Relaxed structures from a DFT study of anatase TiO2 with 2 La for Ti and 1 W for Ti in 8 formula units; lowest arrangement found, stress-free

They can include metastable forms, forms that only their symmetry keeps from distorting, and reference structures, such as a clean host or a free molecule. Many lattices were held, and may come from another functional. Learned potentials proposed many of the starting structures, and made any amorphous part.

A crystal, started in the anatase structure (2 La, 16 O, 5 Ti and 1 W atoms), loosely relaxed in PBEsol with the lattice free:
24
Lattice="3.8105 3.6171 0.3924 4.096 -3.9032 0.4319 -1.0275 0.0462 -10.7947" pbc="T T T"
Ti 2.787 3.589 -10.359
Ti 2.885 -0.057 -10.339
O 3.141 -1.98 -9.78
O 2.956 1.767 -9.773
O 2.986 -0.126 -8.117
W 3.247 -1.981 -7.814
O 7.031 -0.216 -7.806
Ti 3.165 1.795 -7.815
O 4.902 1.674 -7.363
O 4.965 -1.94 -7.335
O 2.745 -2.183 -6.015
O 2.858 2.004 -5.993
Ti 4.609 1.712 -5.256
O 1.085 -0.444 -4.669
La 4.766 -2.047 -4.637
O 4.224 0.24 -4.332
O 2.003 2.182 -3.047
O 2.977 -2.4 -2.946
La 2.45 -0.113 -2.519
O 0.236 -0.265 -1.767
Ti 6.344 -0.247 -1.602
O 4.454 0.066 -1.286
O 2.206 -0.125 -0.009
O 6.166 -0.242 0.465

A crystal, started in the anatase structure (2 La, 16 O, 5 Ti and 1 W atoms), relaxed in PBEsol with the lattice free:
24
Lattice="3.6568 3.7697 -0.3398 3.9238 -4.0364 0.3938 -0.0651 0.9156 -10.7781" pbc="T T T"
O 3.606 3.001 -10.699
O 3.77 -0.84 -10.314
O 4.057 1.383 -9.002
W 3.672 3.197 -8.796
O 3.609 -2.833 -8.629
O 2.204 2.96 -7.776
La 3.796 -0.625 -7.748
O 1.474 -0.101 -7.497
O 4.133 1.104 -6.022
O 3.45 -2.007 -5.738
La 1.824 1.628 -5.473
Ti 5.614 1.523 -5.052
O 1.671 -0.375 -4.396
O 5.956 -0.238 -4.381
O 1.792 1.875 -3.055
O 5.552 1.728 -2.997
Ti 5.708 -0.377 -2.506
Ti 1.845 -0.237 -2.526
O 3.654 3.835 -2.434
O 3.759 -0.119 -2.112
O 5.668 0.039 -0.53
O 1.87 0.135 -0.448
Ti 3.752 0.068 -0.228
Ti 3.861 -3.573 0.167

A crystal, started in the anatase structure (2 La, 16 O, 5 Ti and 1 W atoms), relaxed in r2SCAN+rVV10 with the lattice free:
24
Lattice="3.6579 3.7749 -0.3375 3.9283 -4.0451 0.3917 -0.0658 0.91 -10.791" pbc="T T T"
O 3.606 3.001 -10.72
O 3.779 -0.849 -10.337
O 4.071 1.386 -9.02
W 3.671 3.197 -8.818
O 3.595 -2.849 -8.648
La 3.796 -0.631 -7.762
O 2.213 2.948 -7.796
O 1.462 -0.096 -7.52
O 4.141 1.101 -6.027
O 3.441 -2.018 -5.744
La 1.821 1.622 -5.481
Ti 5.615 1.518 -5.048
O 1.664 -0.384 -4.392
O 5.962 -0.243 -4.382
O 5.556 1.725 -2.987
O 1.8 1.874 -3.04
Ti 5.715 -0.386 -2.504
Ti 1.846 -0.242 -2.523
O 3.657 3.842 -2.43
O 3.762 -0.127 -2.115
O 5.673 0.041 -0.533
O 1.874 0.134 -0.438
Ti 3.763 0.07 -0.23
Ti 3.871 -3.577 0.164

A crystal, started in the anatase structure (2 La, 16 O, 5 Ti and 1 W atoms), relaxed in LDA with the lattice free:
24
Lattice="3.6308 3.723 -0.3378 3.8885 -3.9804 0.3796 -0.0475 0.8884 -10.7076" pbc="T T T"
O 3.606 2.972 -10.632
O 3.771 -0.845 -10.251
O 4.055 1.358 -8.962
W 3.645 3.154 -8.726
O 3.534 -2.802 -8.579
La 3.767 -0.621 -7.71
O 2.187 2.882 -7.712
O 1.464 -0.086 -7.436
O 4.108 1.077 -5.996
O 3.423 -1.98 -5.718
La 1.816 1.598 -5.446
Ti 5.577 1.5 -5.026
O 1.641 -0.377 -4.37
O 5.941 -0.238 -4.363
O 5.519 1.697 -2.986
O 1.78 1.834 -3.03
Ti 5.66 -0.351 -2.503
Ti 1.838 -0.207 -2.515
O 3.63 3.771 -2.415
O 3.735 -0.118 -2.111
O 5.627 0.049 -0.543
O 1.864 0.142 -0.451
Ti 3.751 0.055 -0.228
Ti 3.852 -3.559 0.155
